Relaxed structures from a DFT study of these cases:
- MoF6 adsorbed on a full inhibitor layer of trimethoxy(propyl)silane (bound by Si(nPr)(OMe)3 + H* → SiC5H13O2* + CH4O; 2.8 per nm²) on amorphous SiO2 with 4.1 OH per nm²
- the reaction O-[C5H13O2Si]* + MoF6 → O-MoF5* + [C5H13O2Si]F at a full inhibitor layer of trimethoxy(propyl)silane (bound by Si(nPr)(OMe)3 + H* → SiC5H13O2* + CH4O; 2.8 per nm²) on amorphous SiO2 with 4.1 OH per nm²
- the reaction MoF6 → MoF5* + F* at a full inhibitor layer of trimethoxy(propyl)silane (bound by Si(nPr)(OMe)3 + H* → SiC5H13O2* + CH4O; 2.8 per nm²) on amorphous SiO2 with 4.1 OH per nm²
- the reaction O-H* + MoF6 → O-MoF5* + HF at a full inhibitor layer of trimethoxy(propyl)silane (bound by Si(nPr)(OMe)3 + H* → SiC5H13O2* + CH4O; 2.8 per nm²) on amorphous SiO2 with 4.1 OH per nm²
- MoF6 adsorbed on a full inhibitor layer of trimethoxy(propyl)silane (bound by Si(nPr)(OMe)3 + H* → SiC5H13O2* + CH4O; 2.8 per nm²), less one molecule per cell, on amorphous SiO2 with 4.1 OH per nm²
- the reaction MoF6 → MoF5* + F* at a full inhibitor layer of trimethoxy(propyl)silane (bound by Si(nPr)(OMe)3 + H* → SiC5H13O2* + CH4O; 2.8 per nm²), less one molecule per cell, on amorphous SiO2 with 4.1 OH per nm²
- the reaction O-H* + MoF6 → O-MoF5* + HF at a full inhibitor layer of trimethoxy(propyl)silane (bound by Si(nPr)(OMe)3 + H* → SiC5H13O2* + CH4O; 2.8 per nm²), less one molecule per cell, on amorphous SiO2 with 4.1 OH per nm²
- the reaction O-[C5H13O2Si]* + MoF6 → O-MoF5* + [C5H13O2Si]F at a full inhibitor layer of trimethoxy(propyl)silane (bound by Si(nPr)(OMe)3 + H* → SiC5H13O2* + CH4O; 2.8 per nm²), less one molecule per cell, on amorphous SiO2 with 4.1 OH per nm²

They can include metastable forms and reference structures, such as a clean host or a free molecule. Learned potentials proposed many of the starting structures, and made any amorphous part.

A slab (C20F6H60MoO68Si33), relaxed in r2SCAN+rVV10 with the first 34 atoms held:
188
Lattice="12.0481 0 0 -0.1842 12.0409 0 0 0 30" pbc="T T F"
H 6.495 8.504 6
H 1.397 2.37 6.221
H 5.891 4.253 6.189
H 11.44 11.547 6.236
O 0.269 11.591 6.618
O 0.771 2.226 6.933
O 8.161 3.645 7.092
H 10.633 4.226 7.212
Si 6.606 3.958 7.436
Si 6.571 8.685 7.449
Si 0.771 0.764 7.654
O 7.192 10.182 7.744
H 2.94 4.14 7.884
Si 9.444 3.98 8.027
O 5.941 2.668 8.148
O 7.549 7.546 8.092
O 5.076 8.57 8.086
O 2.237 0.405 8.21
O 6.488 5.182 8.481
O 9.145 0.083 8.704
O 11.695 0.874 8.784
O 9.067 5.368 8.81
O 3.884 10.753 8.875
O 9.703 2.679 8.951
Si 7.654 6.183 8.968
Si 7.948 10.878 9.001
Si 3.326 0.06 9.346
Si 10.2 1.178 9.301
Si 4.285 9.267 9.312
O 8.806 9.659 9.647
O 2.968 8.441 9.835
O 6.863 11.426 10.101
O 5.329 9.28 10.562
O 2.308 11.819 10.685
Si 2.992 4.308 9.329
O 2.96 5.897 9.511
O 4.469 1.169 9.665
Si 5.351 2.529 9.664
O 4.362 3.755 9.982
O 1.776 3.587 10.124
O 7.292 6.46 10.515
Si 2.819 7.041 10.613
O 6.513 2.672 10.805
O 10.337 1.105 10.901
Si 9.196 9.458 11.214
O 1.39 6.826 11.365
O 10.698 9.954 11.452
Si 1.292 3.33 11.649
O 11.724 3.304 11.559
O 4.107 7.057 11.616
O 8.984 7.952 11.743
Si 7.125 11.489 11.713
O 9.046 3.185 11.764
Si 10.457 2.37 11.919
Si 4.966 8.416 11.924
O 7.912 0.894 12.036
Si 7.604 2.473 11.986
Si 7.649 7.055 11.969
Si 1.976 0.314 12.107
O 8.214 10.382 12.095
O 1.958 1.943 12.191
O 0.288 11.843 12.258
O 6.396 7.954 12.528
O 1.741 4.578 12.618
Si 11.461 10.584 12.725
Si 1.193 6.105 12.821
O 5.921 11.279 12.781
O 3.991 9.308 12.861
O 7.935 5.875 13.021
O 0.376 9.372 13.202
O 2.693 11.65 13.248
O 10.769 1.796 13.384
O 7.124 2.823 13.511
O 11.771 6.022 13.514
O 1.96 7.167 13.805
O 10.433 11.197 13.826
Si 3.327 10.331 13.936
H 4.339 3.416 14.174
Si 1.162 8.51 14.325
Si 10.347 0.649 14.439
Si 5.917 11.339 14.423
Si 8.544 5.708 14.52
O 9.303 4.262 14.593
O 8.775 0.945 14.71
H 1.948 2.605 14.742
H 0.284 3.258 14.684
H 3.764 4.997 14.739
O 9.64 6.912 14.728
H 5.11 7.997 14.722
Si 7.449 1.852 14.776
O 6.213 0.832 14.91
Si 11.209 6.612 14.948
O 2.295 9.505 14.885
O 4.475 10.838 14.929
C 4.425 4.156 14.971
H 5.455 4.515 15.023
O 7.015 10.39 15.118
C 1.198 3.189 15.281
O 0.01 7.963 15.323
H 9.838 4.123 15.387
H 1.592 4.194 15.434
H 9.577 9.393 15.495
O 7.424 5.775 15.667
O 11.165 0.81 15.796
C 5.095 7.833 15.799
H 7.146 6.667 15.982
H 4.853 6.794 15.999
O 7.485 2.637 16.242
O 4.028 3.534 16.191
O 11.373 5.604 16.206
H 4.329 8.465 16.251
O 6.389 8.104 16.353
O 1.27 12.006 16.37
C 9.644 9.717 16.532
O 0.925 2.628 16.552
Si 6.937 9.648 16.593
H 9.91 10.773 16.567
H 3.421 0.473 16.817
Si 0.371 1.119 16.797
H 2.806 10.795 16.942
H 10.405 9.134 17.045
F 9.861 2.778 17.144
C 2.458 11.809 17.126
H 1.745 6.686 17.153
O 8.411 9.514 17.219
F 8.477 0.55 17.398
H 4.781 10.168 17.592
H 5.792 11.586 17.578
Si 4.309 4.103 17.675
O 3.874 5.669 17.783
Si 11.568 6.016 17.805
C 5.805 10.509 17.781
Mo 8.229 2.324 17.889
F 5.885 4.171 17.924
H 8.491 6.424 17.928
H 0.474 8.882 17.868
C 1.163 6.83 18.068
H 2.28 11.923 18.202
O 10.437 7.092 18.266
H 2.164 8.732 18.276
H 2.436 2.907 18.491
H 4.048 7.578 18.491
C 1.173 8.309 18.482
C 12.031 1.022 18.599
O 11.381 4.6 18.588
H 5.547 6.629 18.568
F 6.649 1.822 18.691
F 8.214 3.971 18.67
C 4.462 6.59 18.695
C 9.115 6.828 18.728
H 11.833 10.905 18.743
H 10.241 11.62 18.673
H 3.902 2.007 18.832
H 1.703 6.246 18.821
H 11.399 1.872 18.864
C 3.455 3.006 18.884
H 0.932 1.206 19.122
H 8.691 7.773 19.063
C 11.238 11.752 19.102
C 6.155 10.27 19.255
F 9.138 1.76 19.409
H 6.25 9.195 19.446
H 7.137 10.702 19.467
H 9.13 6.113 19.553
H 4.23 6.326 19.731
C 11.522 4.498 19.996
C 0.853 8.499 19.958
H 4.126 10.41 20.01
H 5.009 11.938 20.023
H 0.427 4.02 20.24
H 11.886 8.162 20.181
C 5.106 10.862 20.188
C 3.424 3.496 20.337
H 0.928 9.546 20.256
H 10.711 3.879 20.386
H 2.961 4.489 20.378
H 5.48 4.211 20.472
H 11.484 5.475 20.492
H 1.547 7.925 20.579
C 11.142 11.705 20.621
H 2.768 2.84 20.921
H 10.714 0.488 20.992
H 5.259 2.548 20.99
C 4.797 3.538 20.997
H 10.697 10.769 20.966
H 0.084 11.794 21.078
H 5.363 10.705 21.238
H 4.729 3.87 22.034

A slab (C15F5H47MoO66Si32), relaxed in r2SCAN+rVV10 with the first 34 atoms held:
166
Lattice="12.0481 0 0 -0.1842 12.0409 0 0 0 30" pbc="T T F"
H 6.495 8.504 6
H 1.397 2.37 6.221
H 5.891 4.253 6.189
H 11.44 11.547 6.235
O 0.269 11.591 6.618
O 0.771 2.226 6.933
O 8.161 3.645 7.092
H 10.633 4.226 7.212
Si 6.606 3.958 7.436
Si 6.571 8.685 7.449
Si 0.771 0.764 7.654
O 7.192 10.182 7.744
H 2.94 4.14 7.884
Si 9.444 3.98 8.027
O 5.941 2.668 8.148
O 7.549 7.546 8.092
O 5.076 8.57 8.086
O 2.237 0.405 8.21
O 6.488 5.182 8.481
O 9.145 0.083 8.704
O 11.695 0.874 8.784
O 9.067 5.368 8.81
O 3.884 10.753 8.875
O 9.703 2.679 8.951
Si 7.654 6.183 8.968
Si 7.948 10.878 9.001
Si 3.326 0.06 9.346
Si 10.2 1.178 9.301
Si 4.285 9.267 9.312
O 8.806 9.659 9.647
O 2.968 8.441 9.835
O 6.863 11.426 10.101
O 5.329 9.28 10.562
O 2.308 11.819 10.685
Si 3.002 4.306 9.326
O 2.997 5.898 9.486
O 4.469 1.165 9.661
Si 5.35 2.522 9.656
O 4.367 3.748 9.985
O 1.783 3.596 10.124
O 7.304 6.462 10.516
Si 2.838 7.032 10.594
O 6.531 2.649 10.767
O 10.34 1.109 10.903
Si 9.19 9.472 11.22
O 1.399 6.802 11.318
O 10.672 10.009 11.49
Si 1.305 3.326 11.649
O 11.736 3.298 11.556
O 4.118 7.051 11.604
O 9.041 3.19 11.741
O 9.003 7.961 11.74
Si 7.111 11.491 11.716
Si 10.455 2.383 11.913
Si 4.981 8.405 11.926
Si 7.603 2.47 11.96
Si 7.673 7.055 11.968
Si 1.978 0.306 12.113
O 7.918 0.89 12.053
O 8.182 10.369 12.099
O 1.97 1.937 12.189
O 0.285 11.859 12.3
O 6.41 7.939 12.529
O 1.755 4.573 12.617
Si 1.198 6.102 12.778
Si 11.417 10.633 12.779
O 5.899 11.292 12.777
O 4.018 9.284 12.885
O 8 5.881 13.01
O 2.695 11.622 13.244
O 0.291 9.402 13.287
O 10.732 1.843 13.396
O 11.764 6.022 13.438
O 7.065 2.848 13.451
O 1.943 7.188 13.749
Si 3.334 10.307 13.943
O 10.382 11.278 13.864
Si 1.139 8.502 14.332
Si 5.901 11.357 14.42
Si 10.289 0.731 14.476
Si 8.542 5.667 14.526
O 9.233 4.188 14.597
Si 7.369 1.921 14.749
H 0.885 2.81 14.665
O 8.727 1.059 14.792
O 9.699 6.786 14.834
O 6.168 0.86 14.881
Si 11.282 6.508 14.935
O 2.292 9.484 14.88
O 4.469 10.834 14.943
H 5.038 7.715 15.017
H 2.415 1.982 15.055
O 7.024 10.435 15.11
O 0.041 7.877 15.344
C 1.683 2.718 15.407
H 9.787 4.05 15.378
H 2.178 3.686 15.502
H 9.556 9.205 15.483
O 7.372 5.798 15.614
O 11.099 0.934 15.831
H 7.177 6.691 15.973
O 7.24 2.819 16.138
O 11.609 5.414 16.085
C 5.134 7.829 16.099
O 6.483 8.176 16.439
H 4.429 8.586 16.444
C 9.722 9.556 16.501
H 10.23 10.519 16.466
H 4.902 6.876 16.575
Si 7.003 9.74 16.614
O 0.982 11.718 16.604
O 1.155 2.36 16.673
H 2.136 6.356 16.797
Si 0.268 1.017 16.916
H 10.352 8.846 17.033
H 2.589 10.553 17.083
H 3.081 0.257 17.207
O 8.494 9.695 17.215
F 9.321 3.659 17.391
C 2.16 11.507 17.38
H 4.862 10.445 17.547
H 9.045 6.381 17.587
H 1.147 8.576 17.649
H 6.035 11.728 17.642
Si -0.048 5.771 17.663
F 8.345 1.206 17.81
C 1.673 6.475 17.784
C 5.909 10.65 17.794
Mo 7.69 2.938 17.899
H 2.826 8.277 18.061
F 7.015 4.613 18.2
O 10.965 6.904 18.222
C 1.801 7.936 18.249
H 9.962 11.559 18.436
F 6.083 2.26 18.495
O 11.801 4.377 18.474
H 2.255 5.829 18.454
C 9.586 6.66 18.495
H 1.928 11.468 18.451
C 11.664 1.045 18.639
H 10.96 1.881 18.712
H 9.154 7.58 18.886
H 11.506 10.945 18.983
C 10.808 11.783 19.091
H 9.471 5.858 19.23
H 0.441 1.299 19.315
C 6.168 10.307 19.267
H 6.128 9.221 19.409
H 7.183 10.613 19.534
F 8.376 2.915 19.623
C 1.486 8.134 19.726
C 11.978 4.326 19.883
H 0.45 7.871 19.944
H 1.634 9.175 20.021
H 4.143 10.642 19.958
H 5.367 0.024 20.063
H 0.906 3.894 20.122
C 5.158 10.979 20.188
H 11.198 3.692 20.307
H 11.909 5.317 20.346
H 2.137 7.517 20.352
C 10.311 11.858 20.529
H 9.761 0.618 20.641
H 9.84 10.922 20.837
H 11.319 0.022 21.218
H 5.355 10.754 21.238

A molecule (C5FH13O2Si), relaxed in r2SCAN+rVV10:
22
C5FH13O2Si
Si 0.887 -0.497 -0.09
C -2.323 0.422 0.478
C -1.93 -1.002 0.107
C -0.546 -1.405 0.638
H -3.322 0.664 0.112
H -2.326 0.555 1.563
H -1.626 1.151 0.058
H -2.679 -1.696 0.498
H -1.943 -1.115 -0.981
H -0.515 -1.288 1.728
H -0.365 -2.469 0.453
C 1.262 1.544 1.619
O 1.018 1.08 0.3
H 2.101 1.015 2.079
H 0.374 1.42 2.246
H 1.503 2.605 1.565
C 1.684 0.077 -2.595
O 0.797 -0.588 -1.702
H 1.708 1.15 -2.393
H 2.696 -0.327 -2.509
H 1.323 -0.09 -3.609
F 2.223 -1.204 0.436

A slab (C15F6H48MoO66Si32), relaxed in r2SCAN+rVV10 with the first 34 atoms held:
168
Lattice="12.0481 0 0 -0.1842 12.0409 0 0 0 27.5" pbc="T T F"
H 6.495 8.504 6
H 1.397 2.37 6.221
H 5.891 4.253 6.189
H 11.44 11.547 6.235
O 0.269 11.591 6.618
O 0.771 2.226 6.933
O 8.161 3.645 7.092
H 10.633 4.226 7.212
Si 6.606 3.958 7.436
Si 6.571 8.685 7.449
Si 0.771 0.764 7.654
O 7.192 10.182 7.743
H 2.94 4.14 7.884
Si 9.444 3.98 8.027
O 5.941 2.668 8.148
O 7.549 7.546 8.092
O 5.076 8.57 8.086
O 2.237 0.405 8.21
O 6.488 5.182 8.481
O 9.145 0.083 8.704
O 11.695 0.874 8.784
O 9.067 5.368 8.81
O 3.884 10.753 8.875
O 9.703 2.679 8.951
Si 7.654 6.183 8.968
Si 7.948 10.878 9
Si 3.326 0.06 9.347
Si 10.2 1.178 9.301
Si 4.285 9.267 9.312
O 8.806 9.659 9.647
O 2.968 8.441 9.835
O 6.863 11.426 10.101
O 5.329 9.28 10.562
O 2.308 11.819 10.685
Si 3.012 4.304 9.327
O 3.031 5.898 9.472
O 4.47 1.16 9.659
Si 5.357 2.513 9.657
O 4.37 3.737 9.991
O 1.783 3.619 10.134
O 7.308 6.46 10.519
Si 2.852 7.027 10.581
O 6.539 2.62 10.763
O 10.353 1.117 10.903
Si 9.186 9.47 11.219
O 1.408 6.788 11.287
O 10.658 10.035 11.49
O 11.728 3.308 11.564
O 4.123 7.05 11.604
Si 1.297 3.336 11.654
O 9.012 7.955 11.739
Si 7.112 11.485 11.719
O 9.03 3.184 11.758
Si 10.448 2.387 11.921
Si 4.984 8.405 11.922
O 7.956 0.867 12.037
Si 7.598 2.44 11.972
Si 7.676 7.059 11.969
Si 1.98 0.313 12.112
O 8.158 10.339 12.102
O 1.963 1.944 12.187
O 0.292 11.858 12.322
O 6.41 7.94 12.529
O 1.742 4.579 12.634
Si 1.197 6.116 12.755
Si 11.396 10.649 12.787
O 5.905 11.308 12.793
O 4.015 9.292 12.869
O 7.99 5.896 13.03
O 2.712 11.644 13.245
O 0.245 9.4 13.298
O 10.733 1.842 13.402
O 7.018 2.793 13.44
O 11.75 6.08 13.382
O 1.943 7.206 13.722
Si 3.339 10.316 13.93
O 10.357 11.294 13.868
Si 1.128 8.509 14.317
Si 5.915 11.341 14.439
Si 10.245 0.749 14.48
Si 8.587 5.627 14.51
O 9.293 4.166 14.554
O 8.702 1.089 14.818
Si 7.323 1.966 14.823
H 0.86 2.736 14.76
O 9.703 6.779 14.837
H 4.653 7.681 14.798
Si 11.292 6.515 14.899
O 2.276 9.503 14.852
O 4.475 10.806 14.949
O 6.197 0.809 14.962
H 2.388 1.836 14.993
O 7.01 10.35 15.098
H 9.66 9.341 15.348
C 1.702 2.564 15.435
H 9.604 3.923 15.446
O 0.064 7.861 15.353
H 2.231 3.508 15.574
O 7.435 5.627 15.65
O 11.065 0.928 15.845
H 7.039 6.499 15.892
C 4.874 7.652 15.865
H 7.153 3.885 15.997
O 11.686 5.361 15.966
O 7.137 2.916 16.106
O 6.256 7.94 16.091
H 4.673 6.647 16.237
H 4.23 8.362 16.386
C 9.621 9.524 16.42
Si 6.911 9.414 16.451
H 9.736 10.594 16.601
O 0.756 11.464 16.648
O 1.243 2.123 16.711
Si 0.22 0.871 16.929
H 10.436 8.984 16.899
F 4.332 1.8 17.041
O 8.396 9.051 16.973
H 1.815 6.508 17.053
H 2.784 11.512 17.097
O 10.006 3.989 17.328
H 1.957 9.961 17.343
C 1.857 11.042 17.442
H 2.816 5.124 17.493
Si 11.144 5.171 17.495
H 4.922 10.431 17.504
H 9.209 0.275 17.81
C 5.971 10.292 17.788
H 6.403 11.301 17.81
C 2.361 6.042 17.877
O 10.462 6.604 17.868
H 8.602 2.793 18.215
F 5.323 3.906 18.196
H 8.217 4.523 18.238
H 3.166 6.714 18.173
H 0.862 3.77 18.35
C 9.02 3.787 18.342
H 1.711 11.286 18.501
F 6.464 1.563 18.567
H 5.554 7.616 18.634
C 11.701 0.988 18.688
Mo 4.779 2.248 18.745
C 0.382 4.68 18.725
H 11.017 10.915 18.723
H 11.162 1.93 18.827
C 9.18 12.039 18.857
F 3.091 2.897 19.048
C 1.445 5.736 19.055
C 9.973 7.072 19.111
H 10.067 8.159 19.131
H 4.17 8.608 19.106
H 8.608 11.129 19.05
H 8.915 6.821 19.223
C 6.061 9.66 19.185
C 10.659 11.848 19.174
F 4.205 0.598 19.32
H 0.563 1.083 19.292
H 9.461 3.87 19.342
C 5.221 8.396 19.324
H 0.971 6.663 19.394
H 7.105 9.429 19.418
H 8.94 0.798 19.468
H 11.902 4.38 19.64
H 2.052 5.377 19.893
H 5.733 10.392 19.93
H 10.535 6.652 19.952
H 5.273 7.99 20.336
H 10.774 11.723 20.255
F 5.205 2.698 20.478

A slab (C15F6H48MoO66Si32), relaxed in r2SCAN+rVV10 with the first 34 atoms held:
168
Lattice="12.0481 0 0 -0.1842 12.0409 0 0 0 27.5" pbc="T T F"
H 6.495 8.504 6
H 1.397 2.37 6.221
H 5.891 4.253 6.189
H 11.44 11.547 6.235
O 0.269 11.591 6.618
O 0.771 2.226 6.933
O 8.161 3.645 7.092
H 10.633 4.226 7.212
Si 6.606 3.958 7.436
Si 6.571 8.685 7.449
Si 0.771 0.764 7.654
O 7.192 10.182 7.743
H 2.94 4.14 7.884
Si 9.444 3.98 8.027
O 5.941 2.668 8.148
O 7.549 7.546 8.092
O 5.076 8.57 8.086
O 2.237 0.405 8.21
O 6.488 5.182 8.481
O 9.145 0.083 8.704
O 11.695 0.874 8.784
O 9.067 5.368 8.81
O 3.884 10.753 8.875
O 9.703 2.679 8.951
Si 7.654 6.183 8.968
Si 7.948 10.878 9
Si 3.326 0.06 9.347
Si 10.2 1.178 9.301
Si 4.285 9.267 9.312
O 8.806 9.659 9.647
O 2.968 8.441 9.835
O 6.863 11.426 10.101
O 5.329 9.28 10.562
O 2.308 11.819 10.685
Si 3.016 4.304 9.33
O 3.049 5.899 9.471
O 4.474 1.157 9.658
Si 5.362 2.509 9.662
O 4.372 3.731 9.993
O 1.783 3.636 10.146
O 7.305 6.462 10.517
Si 2.863 7.026 10.581
O 6.538 2.611 10.781
O 10.354 1.109 10.903
Si 9.19 9.465 11.215
O 1.42 6.786 11.283
O 10.665 10.03 11.464
O 11.727 3.294 11.576
O 4.127 7.053 11.61
Si 1.294 3.338 11.663
O 9.019 7.95 11.733
Si 7.114 11.478 11.72
O 9.037 3.167 11.77
Si 10.453 2.366 11.936
Si 4.987 8.411 11.927
O 7.963 0.855 12.048
Si 7.604 2.427 11.987
Si 7.679 7.061 11.964
Si 1.981 0.315 12.11
O 8.161 10.331 12.1
O 1.968 1.946 12.187
O 0.29 11.864 12.317
O 6.417 7.943 12.526
O 1.723 4.581 12.652
Si 1.19 6.123 12.749
Si 11.409 10.636 12.759
O 5.909 11.308 12.798
O 4.024 9.288 12.886
O 7.996 5.89 13.015
O 0.285 9.397 13.242
O 2.731 11.638 13.214
O 11.726 6.117 13.339
O 10.747 1.806 13.415
O 7.048 2.772 13.468
O 1.932 7.201 13.735
Si 3.335 10.326 13.933
O 10.36 11.246 13.851
Si 1.126 8.522 14.305
Si 5.913 11.335 14.445
Si 10.275 0.697 14.487
O 9.352 4.164 14.493
Si 8.606 5.603 14.485
H 4.481 7.459 14.645
H 2.958 2 14.787
O 9.692 6.772 14.845
O 8.747 1.066 14.857
Si 7.366 1.943 14.851
Si 11.283 6.537 14.862
O 2.272 9.511 14.856
O 4.467 10.823 14.949
O 6.231 0.794 14.984
H 1.287 2.566 15.017
O 6.985 10.315 15.105
O 0.024 7.897 15.318
H 9.69 3.879 15.362
C 2.114 2.014 15.477
O 7.452 5.557 15.622
C 4.76 7.485 15.697
H 9.752 9.644 15.726
O 1.749 0.666 15.755
O 11.137 0.811 15.848
H 6.978 6.408 15.793
O 6.141 7.818 15.831
O 11.748 5.385 15.904
H 7.195 3.868 15.996
O 7.219 2.901 16.133
H 4.606 6.492 16.122
H 4.122 8.2 16.218
Si 6.792 9.247 16.339
H 2.422 2.535 16.391
Si 0.421 0.268 16.615
O 0.148 10.681 16.648
C 9.459 9.504 16.765
O 8.244 8.77 16.86
O 10.254 3.74 17.163
H 1.643 6.875 17.153
H 9.368 10.486 17.243
H 10.229 8.928 17.272
H 4.762 10.206 17.328
Si 11.239 5.03 17.41
H 0.436 8.86 17.517
H 1.885 9.883 17.466
H 2.926 5.747 17.563
C 0.801 9.88 17.622
C 5.747 9.925 17.715
H 9.576 1.915 17.786
F 5.811 4.941 17.925
O 10.423 6.337 17.945
C 2.243 6.49 17.981
H 1.265 3.931 18.108
H 8.41 5.865 18.136
H 6.194 10.861 18.076
C 9.607 2.941 18.151
C 0.511 0.969 18.332
H 2.612 1.469 18.339
H 0.17 2.007 18.302
H 8.586 3.29 18.3
H 2.842 7.314 18.376
H 5.257 7.963 18.494
C 0.582 4.65 18.572
H 0.581 10.228 18.636
C 9.223 6.324 18.707
F 3.744 3.648 18.774
F 6.067 2.523 18.941
H 8.948 7.356 18.917
C 5.592 8.934 18.877
H 11.835 0.444 18.969
C 1.911 0.905 18.96
H 2.1 11.918 18.951
H 10.149 2.969 19.101
C 1.375 5.87 19.067
H 6.569 8.751 19.335
H 0.144 4.13 19.433
Mo 5.364 4.112 19.491
H 0.684 6.621 19.461
H 3.614 9.563 19.499
H 9.359 5.785 19.65
H 2.011 5.567 19.905
C 4.607 9.418 19.934
F 4.661 5.694 20.1
F 6.994 4.572 20.195
C 1.951 1.438 20.386
H 1.642 2.486 20.422
H 4.922 10.377 20.353
H 2.954 1.371 20.812
H 4.513 8.704 20.755
H 1.276 0.872 21.033
F 4.879 3.348 21.086

A slab (C15F6H48MoO66Si32), relaxed in r2SCAN+rVV10 with the first 34 atoms held:
168
Lattice="12.0481 0 0 -0.1842 12.0409 0 0 0 27.5" pbc="T T F"
H 6.495 8.504 6
H 1.397 2.37 6.221
H 5.891 4.253 6.189
H 11.44 11.547 6.235
O 0.269 11.591 6.618
O 0.771 2.226 6.933
O 8.161 3.645 7.092
H 10.633 4.226 7.212
Si 6.606 3.958 7.436
Si 6.571 8.685 7.449
Si 0.771 0.764 7.654
O 7.192 10.182 7.743
H 2.94 4.14 7.884
Si 9.444 3.98 8.027
O 5.941 2.668 8.148
O 7.549 7.546 8.092
O 5.076 8.57 8.086
O 2.237 0.405 8.21
O 6.488 5.182 8.481
O 9.145 0.083 8.704
O 11.695 0.874 8.784
O 9.067 5.368 8.81
O 3.884 10.753 8.875
O 9.703 2.679 8.951
Si 7.654 6.183 8.968
Si 7.948 10.878 9
Si 3.326 0.06 9.347
Si 10.2 1.178 9.301
Si 4.285 9.267 9.312
O 8.806 9.659 9.647
O 2.968 8.441 9.835
O 6.863 11.426 10.101
O 5.329 9.28 10.562
O 2.308 11.819 10.685
Si 3.014 4.303 9.328
O 3.036 5.899 9.469
O 4.47 1.16 9.659
Si 5.358 2.512 9.658
O 4.373 3.737 9.992
O 1.788 3.62 10.14
O 7.312 6.459 10.52
Si 2.855 7.025 10.58
O 6.542 2.618 10.761
O 10.357 1.119 10.903
Si 9.186 9.473 11.219
O 1.411 6.782 11.285
O 10.658 10.04 11.486
O 11.732 3.308 11.568
O 4.125 7.05 11.603
Si 1.301 3.336 11.66
O 9.018 7.958 11.737
Si 7.112 11.489 11.717
O 9.032 3.185 11.757
Si 10.451 2.388 11.921
Si 4.989 8.402 11.923
O 7.963 0.868 12.037
Si 7.601 2.44 11.971
Si 7.683 7.061 11.968
Si 1.984 0.312 12.114
O 8.153 10.338 12.102
O 1.965 1.942 12.194
O 0.298 11.854 12.332
O 6.417 7.94 12.526
O 1.747 4.578 12.641
Si 1.203 6.116 12.756
Si 11.394 10.647 12.788
O 5.896 11.328 12.784
O 4.029 9.284 12.884
O 8.003 5.903 13.031
O 2.723 11.639 13.24
O 0.234 9.395 13.307
O 10.733 1.842 13.404
O 7.019 2.793 13.438
O 11.758 6.08 13.389
O 1.948 7.214 13.716
Si 3.347 10.314 13.933
O 10.348 11.293 13.859
Si 1.129 8.51 14.321
Si 5.913 11.353 14.43
Si 10.242 0.745 14.476
Si 8.594 5.632 14.513
O 9.292 4.169 14.552
O 8.703 1.091 14.821
Si 7.327 1.971 14.823
H 0.91 2.486 14.863
Si 11.306 6.506 14.909
O 9.718 6.771 14.851
O 2.274 9.511 14.853
O 6.196 0.816 14.968
H 4.39 7.539 15.011
O 4.48 10.811 14.954
H 2.484 1.665 15.066
O 7.023 10.36 15.062
H 9.595 3.914 15.444
O 0.079 7.852 15.364
H 9.841 9.368 15.356
C 1.76 2.336 15.534
O 7.429 5.633 15.643
H 2.237 3.301 15.708
O 11.072 0.921 15.837
H 6.98 6.491 15.831
H 7.152 3.893 15.985
O 11.709 5.346 15.969
C 4.76 7.682 16.027
O 6.164 7.941 15.999
O 7.157 2.925 16.104
Si 6.928 9.356 16.36
C 9.621 9.507 16.411
H 4.21 8.501 16.494
H 4.593 6.767 16.597
H 9.561 10.578 16.62
O 0.508 11.204 16.712
O 1.332 1.815 16.793
O 8.408 8.845 16.754
F 4.417 2.171 16.891
Si 0.162 0.692 16.967
H 10.425 9.068 17
O 10.001 3.97 17.297
H 1.623 6.767 17.331
H 2.473 10.845 17.282
Si 11.153 5.131 17.489
H 1.332 9.496 17.478
H 5.107 10.557 17.514
H 2.797 5.487 17.636
C 1.452 10.577 17.57
C 6.107 10.201 17.79
O 10.525 6.579 17.9
H 6.694 11.104 17.997
C 2.211 6.278 18.112
H 9.528 0.174 18.24
H 8.818 2.535 18.158
H 0.967 3.776 18.248
C 9.104 3.57 18.333
H 8.205 4.187 18.311
F 5.606 3.89 18.428
F 6.39 1.398 18.458
H 2.907 7.015 18.519
H 1.297 10.858 18.617
C 11.514 0.902 18.671
Mo 4.792 2.264 18.664
C 0.391 4.591 18.701
H 8.607 6.623 18.676
H 11.227 1.953 18.773
F 3.935 0.663 18.92
H 5.448 8.433 18.851
H 10.418 10.992 18.877
C 10.314 0.002 18.986
F 3.222 3.147 19.003
C 9.631 6.878 18.957
H 9.673 7.952 19.145
C 6.038 9.335 19.053
C 1.323 5.7 19.206
H 9.576 3.653 19.319
H 7.045 8.984 19.304
H 0.26 0.745 19.411
H 11.916 4.137 19.553
H 0.73 6.505 19.654
H 9.902 6.348 19.878
H 1.954 5.298 20.005
H 4.417 10.397 20.024
C 5.439 10.078 20.24
C 9.745 0.232 20.379
H 9.411 1.266 20.499
F 5.152 2.343 20.467
H 6.02 10.976 20.467
H 8.705 11.622 20.575
H 10.498 0.038 21.147
H 5.417 9.456 21.137
